Relaxed structures: F-43m GaAs(111)A on P63/m PrBr3(10-10)

8 cells of GaAs(111)A on 3 of PrBr3(10-10), with [10-1] along [1-210]; the film is strained by −0.7% and −3.7% in the plane and +1.1% along its normal. The learned potential PET-MAD placed the film on the substrate, for up to three pairs of terminations. DFT then relaxed up to 6 Å on each side of the interface, with the rest of the substrate held and the rest of the film rigid, and the same atoms of each slab alone.

The interface (56 As, 54 Br, 56 Ga and 18 Pr atoms), relaxed in r2SCAN+rVV10:
184
Lattice="0 7.9343 0 -13.3248 0 0 0 0 57.6" pbc="T T F"
Br -12.211 4.937 6.944
Br -7.769 4.937 6.944
Br -3.328 4.937 6.944
Br -12.209 1.821 8.436
Br -7.768 1.821 8.436
Br -3.326 1.821 8.436
Pr -9.987 3.993 8.748
Pr -5.546 3.993 8.748
Pr -1.104 3.993 8.748
Br -9.991 7.062 9.067
Br -5.549 7.062 9.067
Br -1.107 7.062 9.067
Br -12.212 4.796 10.729
Br -7.77 4.796 10.729
Br -3.329 4.796 10.729
Pr -12.215 7.913 11.029
Pr -7.773 7.913 11.029
Pr -3.332 7.913 11.029
Br -9.995 2.075 11.268
Br -5.553 2.075 11.268
Br -1.112 2.075 11.268
Br -9.994 6.673 12.763
Br -5.552 6.673 12.763
Br -1.11 6.673 12.763
Br -12.214 1.261 13.945
Br -7.773 1.261 13.945
Br -3.331 1.261 13.945
Br -12.214 5.832 15.402
Br -7.773 5.832 15.402
Br -3.331 5.832 15.402
Pr -9.994 0 15.645
Pr -5.552 0 15.645
Pr -1.11 0 15.645
Br -9.994 3.126 15.993
Br -5.552 3.126 15.993
Br -1.11 3.126 15.993
Br -12.214 0.841 17.586
Br -7.773 0.841 17.586
Br -3.331 0.841 17.586
Pr -12.214 3.967 17.935
Pr -7.773 3.967 17.935
Pr -3.331 3.967 17.935
Br -9.994 6.069 18.177
Br -5.552 6.069 18.177
Br -1.11 6.069 18.177
Br -9.994 2.706 19.634
Br -5.552 2.706 19.634
Br -1.11 2.706 19.634
Br -12.214 5.228 20.817
Br -7.773 5.228 20.817
Br -3.331 5.228 20.817
Br -12.231 1.901 22.276
Br -7.762 1.901 22.257
Br -3.326 1.906 22.313
Pr -9.995 3.994 22.516
Pr -5.551 4 22.534
Pr -1.111 4.002 22.54
Br -10.004 7.124 22.713
Br -5.524 7.119 22.755
Br -1.129 7.118 22.769
Br -7.786 4.847 24.435
Br -3.332 4.85 24.489
Br -12.201 4.85 24.455
Pr -12.197 7.92 24.682
Pr -7.79 7.933 24.655
Pr -3.332 7.918 24.741
Br -9.997 2.15 25.079
Br -5.56 2.13 25.119
Br -1.1 2.127 25.133
Br -9.957 6.943 26.412
Br -5.643 6.878 26.426
Br -1.061 6.875 26.457
Ga -10.183 0.8 29.488
As -4.27 2.546 29.532
Ga -13.205 2.687 29.518
Ga -6.591 3.003 29.463
As -10.878 3.088 29.523
Ga -3.511 4.801 29.517
As -8.07 4.858 29.535
Ga -6.515 6.665 29.46
Ga -13.276 6.954 29.528
As -7.751 0.847 29.603
As -1.417 0.888 29.632
As -10.959 6.487 29.64
As -4.19 7.076 29.636
As -1.093 4.8 29.678
Ga -11.043 2.838 32.026
Ga -4.413 2.812 32.032
Ga -7.746 4.828 32.022
Ga -7.738 0.844 32.113
Ga -1.08 0.874 32.085
Ga -11.09 6.79 32.088
Ga -4.373 6.794 32.084
Ga -1.075 4.805 32.161
As -12.148 0.866 32.946
As -8.812 2.846 32.945
As -5.496 4.808 32.929
As -5.483 0.837 32.953
As -2.188 2.828 32.972
As -12.14 4.794 32.967
As -8.835 6.791 32.953
As -2.142 6.813 32.978
Ga -12.146 0.847 35.393
Ga -5.483 0.847 35.393
Ga -8.814 2.831 35.393
Ga -2.152 2.831 35.393
Ga -12.146 4.814 35.393
Ga -5.483 4.814 35.393
Ga -8.814 6.798 35.393
Ga -2.152 6.798 35.393
As -9.905 0.848 36.246
As -3.243 0.848 36.246
As -13.236 2.832 36.246
As -6.574 2.832 36.246
As -9.905 4.815 36.246
As -3.243 4.815 36.246
As -13.236 6.799 36.246
As -6.574 6.799 36.246
Ga -9.925 0.847 38.691
Ga -3.262 0.847 38.691
Ga -13.256 2.831 38.691
Ga -6.594 2.831 38.691
Ga -9.925 4.814 38.691
Ga -3.262 4.814 38.691
Ga -13.256 6.798 38.691
Ga -6.594 6.798 38.691
As -7.684 0.848 39.544
As -1.022 0.848 39.544
As -11.015 2.832 39.544
As -4.353 2.832 39.544
As -7.684 4.815 39.544
As -1.022 4.815 39.544
As -11.015 6.799 39.544
As -4.353 6.799 39.544
Ga -7.704 0.847 41.989
Ga -1.042 0.847 41.989
Ga -11.035 2.831 41.989
Ga -4.373 2.831 41.989
Ga -7.704 4.814 41.989
Ga -1.042 4.814 41.989
Ga -11.035 6.798 41.989
Ga -4.373 6.798 41.989
As -12.126 0.848 42.843
As -5.463 0.848 42.843
As -8.794 2.832 42.843
As -2.132 2.832 42.843
As -12.126 4.815 42.843
As -5.463 4.815 42.843
As -8.794 6.799 42.843
As -2.132 6.799 42.843
Ga -12.146 0.847 45.287
Ga -5.483 0.847 45.287
Ga -8.814 2.831 45.287
Ga -2.152 2.831 45.287
Ga -12.146 4.814 45.287
Ga -5.483 4.814 45.287
Ga -8.814 6.798 45.287
Ga -2.152 6.798 45.287
As -9.9 0.842 46.082
As -3.239 0.852 46.078
As -6.561 2.832 46.073
As -9.902 4.819 46.078
As -3.238 4.809 46.082
As -13.223 6.799 46.073
As -13.234 2.831 46.299
As -6.572 6.798 46.299
Ga -9.946 0.719 48.505
Ga -3.281 0.975 48.503
Ga -6.389 2.832 48.489
Ga -3.284 4.686 48.505
Ga -9.944 4.942 48.503
Ga -13.052 6.799 48.489
Ga -13.221 2.84 48.94
Ga -6.559 6.807 48.94
As -1.023 0.739 49.423
As -7.695 0.966 49.427
As -10.854 2.829 49.398
As -7.686 4.706 49.423
As -1.032 4.933 49.427
As -4.192 6.796 49.398
As -4.296 2.831 49.647
As -10.958 6.798 49.647
Ga -8.743 2.836 50.695
Ga -2.081 6.803 50.695

The strained slab of F-43m GaAs(111)A alone (56 As and 56 Ga atoms), relaxed in r2SCAN+rVV10:
112
Lattice="0 7.9343 0 -13.3248 0 0 0 0 34.56" pbc="T T F"
Ga -10.165 0.842 6.71
Ga -13.222 2.666 6.71
Ga -6.562 2.985 6.709
Ga -3.503 4.809 6.71
Ga -6.56 6.634 6.709
Ga -13.224 6.951 6.71
As -7.739 0.842 6.843
As -1.416 0.843 6.772
As -4.239 2.547 6.753
As -10.9 3.104 6.754
As -8.078 4.81 6.771
As -1.078 4.809 6.843
As -10.902 6.515 6.754
As -4.238 7.072 6.753
Ga -1.071 0.846 9.245
Ga -11.049 2.839 9.237
Ga -4.387 2.821 9.236
Ga -7.733 4.814 9.245
Ga -11.049 6.788 9.237
Ga -4.386 6.806 9.237
Ga -7.723 0.846 9.334
Ga -1.061 4.813 9.334
As -12.139 0.847 10.125
As -5.464 0.847 10.148
As -12.127 4.814 10.148
As -5.477 4.814 10.125
As -8.815 2.84 10.151
As -2.154 2.82 10.151
As -8.816 6.787 10.151
As -2.153 6.807 10.151
Ga -12.126 0.85 12.582
Ga -5.463 0.85 12.582
Ga -8.794 2.833 12.582
Ga -2.132 2.833 12.582
Ga -12.126 4.817 12.582
Ga -5.463 4.817 12.582
Ga -8.794 6.801 12.582
Ga -2.132 6.801 12.582
As -9.885 0.851 13.435
As -3.222 0.851 13.435
As -13.216 2.835 13.435
As -6.554 2.835 13.435
As -9.885 4.818 13.435
As -3.222 4.818 13.435
As -13.216 6.802 13.435
As -6.554 6.802 13.435
Ga -9.905 0.85 15.88
Ga -3.242 0.85 15.88
Ga -13.236 2.833 15.88
Ga -6.574 2.833 15.88
Ga -9.905 4.817 15.88
Ga -3.242 4.817 15.88
Ga -13.236 6.801 15.88
Ga -6.574 6.801 15.88
As -7.664 0.851 16.733
As -1.002 0.851 16.733
As -10.995 2.835 16.733
As -4.333 2.835 16.733
As -7.664 4.818 16.733
As -1.002 4.818 16.733
As -10.995 6.802 16.733
As -4.333 6.802 16.733
Ga -7.684 0.85 19.178
Ga -1.022 0.85 19.178
Ga -11.015 2.833 19.178
Ga -4.353 2.833 19.178
Ga -7.684 4.817 19.178
Ga -1.022 4.817 19.178
Ga -11.015 6.801 19.178
Ga -4.353 6.801 19.178
As -12.106 0.851 20.032
As -5.443 0.851 20.032
As -8.774 2.835 20.032
As -2.112 2.835 20.032
As -12.106 4.818 20.032
As -5.443 4.818 20.032
As -8.774 6.802 20.032
As -2.112 6.802 20.032
Ga -12.126 0.85 22.476
Ga -5.463 0.85 22.476
Ga -8.794 2.833 22.476
Ga -2.132 2.833 22.476
Ga -12.126 4.817 22.476
Ga -5.463 4.817 22.476
Ga -8.794 6.801 22.476
Ga -2.132 6.801 22.476
As -9.88 0.845 23.271
As -3.219 0.854 23.267
As -6.541 2.835 23.262
As -9.882 4.822 23.267
As -3.218 4.812 23.271
As -13.203 6.802 23.262
As -13.214 2.834 23.488
As -6.551 6.801 23.488
Ga -9.926 0.722 25.693
Ga -3.261 0.978 25.692
Ga -6.369 2.835 25.678
Ga -3.264 4.689 25.693
Ga -9.924 4.945 25.692
Ga -13.032 6.802 25.678
Ga -13.201 2.843 26.129
Ga -6.539 6.81 26.129
As -1.003 0.742 26.612
As -7.675 0.968 26.616
As -10.834 2.832 26.587
As -7.665 4.709 26.612
As -1.012 4.936 26.616
As -4.172 6.799 26.587
As -4.276 2.834 26.836
As -10.938 6.801 26.836
Ga -8.723 2.839 27.884
Ga -2.061 6.806 27.884

The interface (56 As, 54 Br, 56 Ga and 18 Pr atoms), relaxed in r2SCAN+rVV10:
184
Lattice="0 7.9343 0 -13.3248 0 0 0 0 57.6" pbc="T T F"
Br -12.211 4.937 7.175
Br -7.769 4.937 7.175
Br -3.328 4.937 7.175
Br -12.209 1.821 8.667
Br -7.768 1.821 8.667
Br -3.326 1.821 8.667
Pr -9.987 3.993 8.979
Pr -5.546 3.993 8.979
Pr -1.104 3.993 8.979
Br -9.991 7.062 9.298
Br -5.549 7.062 9.298
Br -1.107 7.062 9.298
Br -12.212 4.796 10.96
Br -7.77 4.796 10.96
Br -3.329 4.796 10.96
Pr -12.215 7.913 11.261
Pr -7.773 7.913 11.261
Pr -3.332 7.913 11.261
Br -9.995 2.075 11.499
Br -5.553 2.075 11.499
Br -1.112 2.075 11.499
Br -9.994 6.673 12.994
Br -5.552 6.673 12.994
Br -1.11 6.673 12.994
Br -12.214 1.261 14.176
Br -7.773 1.261 14.176
Br -3.331 1.261 14.176
Br -12.214 5.832 15.633
Br -7.773 5.832 15.633
Br -3.331 5.832 15.633
Pr -9.994 0 15.876
Pr -5.552 0 15.876
Pr -1.11 0 15.876
Br -9.994 3.126 16.224
Br -5.552 3.126 16.224
Br -1.11 3.126 16.224
Br -12.214 0.841 17.817
Br -7.773 0.841 17.817
Br -3.331 0.841 17.817
Pr -12.214 3.967 18.166
Pr -7.773 3.967 18.166
Pr -3.331 3.967 18.166
Br -9.994 6.069 18.409
Br -5.552 6.069 18.409
Br -1.11 6.069 18.409
Br -9.994 2.706 19.866
Br -5.552 2.706 19.866
Br -1.11 2.706 19.866
Br -12.214 5.228 21.048
Br -7.773 5.228 21.048
Br -3.331 5.228 21.048
Br -3.348 1.876 22.403
Br -12.191 1.91 22.49
Br -7.765 1.93 22.625
Pr -1.115 3.97 22.702
Pr -9.983 4.038 22.804
Pr -5.545 3.997 22.774
Br -1.101 7.114 22.991
Br -9.959 7.139 23.108
Br -5.609 7.101 23.076
Br -12.285 4.91 24.644
Br -3.259 4.842 24.674
Br -7.759 4.869 24.8
Pr -12.231 0.043 24.93
Pr -3.337 7.886 24.854
Pr -7.745 0.081 25.194
Br -1.203 2.073 25.195
Br -5.353 2.141 25.273
Br -10.08 2.18 25.341
Br -5.322 6.804 26.832
Br -10.214 6.949 26.799
Br -1.234 7.038 26.941
As -12.766 3.406 27.764
As -7.425 1.46 27.89
Ga -5.376 1.468 29.419
Ga -1.392 3.38 29.407
Ga -8.384 3.242 29.511
Ga -11.857 5.095 29.477
Ga -8.426 7.665 29.51
Ga -11.958 1.768 29.572
Ga -1.732 7.453 29.768
As -2.947 1.558 30.126
As -9.485 5.423 30.104
Ga -5.098 5.48 30.052
As -2.75 5.335 30.277
As -12.734 7.402 30.26
As -9.714 1.506 30.534
As -6.205 3.451 30.549
As -6.238 7.465 30.604
As -12.903 3.49 30.964
Ga -9.52 5.459 32.723
Ga -2.875 1.51 32.778
Ga -2.852 5.442 32.846
Ga -12.829 7.446 32.794
Ga -9.566 1.492 32.937
Ga -6.192 3.485 32.973
Ga -6.19 7.436 33.001
Ga -12.866 3.475 33.241
As -7.283 1.494 33.765
As -0.62 1.494 33.765
As -10.614 3.478 33.765
As -3.951 3.478 33.765
As -7.283 5.461 33.765
As -0.62 5.461 33.765
As -10.614 7.445 33.765
As -3.951 7.445 33.765
Ga -7.303 1.493 36.21
Ga -0.64 1.493 36.21
Ga -10.634 3.476 36.21
Ga -3.971 3.476 36.21
Ga -7.303 5.46 36.21
Ga -0.64 5.46 36.21
Ga -10.634 7.444 36.21
Ga -3.971 7.444 36.21
As -11.724 1.494 37.063
As -5.062 1.494 37.063
As -8.393 3.478 37.063
As -1.731 3.478 37.063
As -11.724 5.461 37.063
As -5.062 5.461 37.063
As -8.393 7.445 37.063
As -1.731 7.445 37.063
Ga -11.744 1.493 39.508
Ga -5.082 1.493 39.508
Ga -8.413 3.476 39.508
Ga -1.75 3.476 39.508
Ga -11.744 5.46 39.508
Ga -5.082 5.46 39.508
Ga -8.413 7.444 39.508
Ga -1.75 7.444 39.508
As -9.503 1.494 40.361
As -2.841 1.494 40.361
As -12.835 3.478 40.361
As -6.172 3.478 40.361
As -9.503 5.461 40.361
As -2.841 5.461 40.361
As -12.835 7.445 40.361
As -6.172 7.445 40.361
Ga -9.523 1.493 42.806
Ga -2.861 1.493 42.806
Ga -12.855 3.476 42.806
Ga -6.192 3.476 42.806
Ga -9.523 5.46 42.806
Ga -2.861 5.46 42.806
Ga -12.855 7.444 42.806
Ga -6.192 7.444 42.806
As -7.283 1.494 43.659
As -0.62 1.494 43.659
As -10.614 3.478 43.659
As -3.951 3.478 43.659
As -7.283 5.461 43.659
As -0.62 5.461 43.659
As -10.614 7.445 43.659
As -3.951 7.445 43.659
Ga -7.265 1.497 46.108
Ga -0.594 1.497 46.11
Ga -10.61 3.466 46.109
Ga -3.947 3.494 46.108
Ga -7.256 5.464 46.11
Ga -0.602 5.464 46.108
Ga -3.947 7.433 46.109
Ga -10.61 7.461 46.108
As -11.688 1.496 46.95
As -5.026 5.463 46.95
As -5.002 1.497 46.973
As -8.365 3.495 46.97
As -1.703 3.466 46.97
As -11.664 5.464 46.973
As -8.365 7.433 46.97
As -1.702 7.462 46.97
Ga -11.675 1.496 49.397
Ga -5.43 1.49 49.399
Ga -8.123 3.074 49.384
Ga -1.462 3.87 49.382
Ga -12.092 5.457 49.399
Ga -5.013 5.463 49.397
Ga -1.46 7.041 49.384
Ga -8.125 7.837 49.382
As -9.503 1.49 50.527
As -12.729 3.421 50.515
As -6.063 3.531 50.509
As -2.84 5.457 50.527
As -6.067 7.388 50.515
As -12.725 7.498 50.509

The strained slab of F-43m GaAs(111)A alone (56 As and 56 Ga atoms), relaxed in r2SCAN+rVV10:
112
Lattice="0 7.9343 0 -13.3248 0 0 0 0 35.84" pbc="T T F"
As -9.517 1.545 6.492
As -2.855 1.545 6.494
Ga -11.355 1.545 8.269
Ga -4.693 1.545 8.271
Ga -8.601 3.189 8.255
Ga -1.939 3.19 8.255
Ga -8.601 7.834 8.255
Ga -1.939 7.833 8.255
Ga -11.796 5.512 8.789
Ga -5.132 5.512 8.788
As -12.879 3.392 9.018
As -6.215 3.392 9.019
As -9.412 5.512 9.02
As -2.748 5.512 9.02
As -12.878 7.633 9.019
As -6.215 7.632 9.019
As -9.496 1.544 9.761
As -2.832 1.544 9.761
Ga -12.818 3.511 11.593
Ga -6.156 3.51 11.593
Ga -9.451 5.514 11.586
Ga -2.788 5.514 11.585
Ga -12.818 7.517 11.593
Ga -6.156 7.517 11.593
Ga -9.482 1.547 12.034
Ga -2.82 1.547 12.036
As -7.232 1.547 12.554
As -0.57 1.547 12.554
As -10.563 3.53 12.554
As -3.901 3.53 12.554
As -7.232 5.514 12.554
As -0.57 5.514 12.554
As -10.563 7.498 12.554
As -3.901 7.498 12.554
Ga -7.252 1.546 14.999
Ga -0.59 1.546 14.999
Ga -10.583 3.529 14.999
Ga -3.921 3.529 14.999
Ga -7.252 5.513 14.999
Ga -0.59 5.513 14.999
Ga -10.583 7.496 14.999
Ga -3.921 7.496 14.999
As -11.674 1.547 15.853
As -5.011 1.547 15.853
As -8.342 3.53 15.853
As -1.68 3.53 15.853
As -11.674 5.514 15.853
As -5.011 5.514 15.853
As -8.342 7.498 15.853
As -1.68 7.498 15.853
Ga -11.694 1.546 18.297
Ga -5.031 1.546 18.297
Ga -8.362 3.529 18.297
Ga -1.7 3.529 18.297
Ga -11.694 5.513 18.297
Ga -5.031 5.513 18.297
Ga -8.362 7.496 18.297
Ga -1.7 7.496 18.297
As -9.453 1.547 19.151
As -2.791 1.547 19.151
As -12.784 3.53 19.151
As -6.122 3.53 19.151
As -9.453 5.514 19.151
As -2.791 5.514 19.151
As -12.784 7.498 19.151
As -6.122 7.498 19.151
Ga -9.473 1.546 21.595
Ga -2.81 1.546 21.595
Ga -12.804 3.529 21.595
Ga -6.142 3.529 21.595
Ga -9.473 5.513 21.595
Ga -2.81 5.513 21.595
Ga -12.804 7.496 21.595
Ga -6.142 7.496 21.595
As -7.232 1.547 22.449
As -0.57 1.547 22.449
As -10.563 3.53 22.449
As -3.901 3.53 22.449
As -7.232 5.514 22.449
As -0.57 5.514 22.449
As -10.563 7.498 22.449
As -3.901 7.498 22.449
Ga -7.214 1.549 24.898
Ga -0.543 1.55 24.899
Ga -10.559 3.519 24.899
Ga -3.897 3.546 24.898
Ga -7.206 5.517 24.899
Ga -0.552 5.517 24.898
Ga -10.559 7.513 24.898
Ga -3.897 7.486 24.899
As -11.638 1.548 25.739
As -4.975 5.515 25.739
As -4.951 1.55 25.762
As -8.314 3.548 25.76
As -1.653 3.519 25.759
As -11.614 5.517 25.762
As -8.315 7.486 25.759
As -1.652 7.515 25.76
Ga -11.625 1.548 28.186
Ga -5.38 1.542 28.189
Ga -8.072 3.127 28.173
Ga -1.412 3.923 28.171
Ga -12.042 5.51 28.189
Ga -4.963 5.516 28.186
Ga -1.41 7.094 28.173
Ga -8.074 7.89 28.171
As -9.452 1.543 29.317
As -12.678 3.473 29.305
As -6.013 3.583 29.299
As -2.79 5.51 29.317
As -6.016 7.44 29.305
As -12.675 7.551 29.299
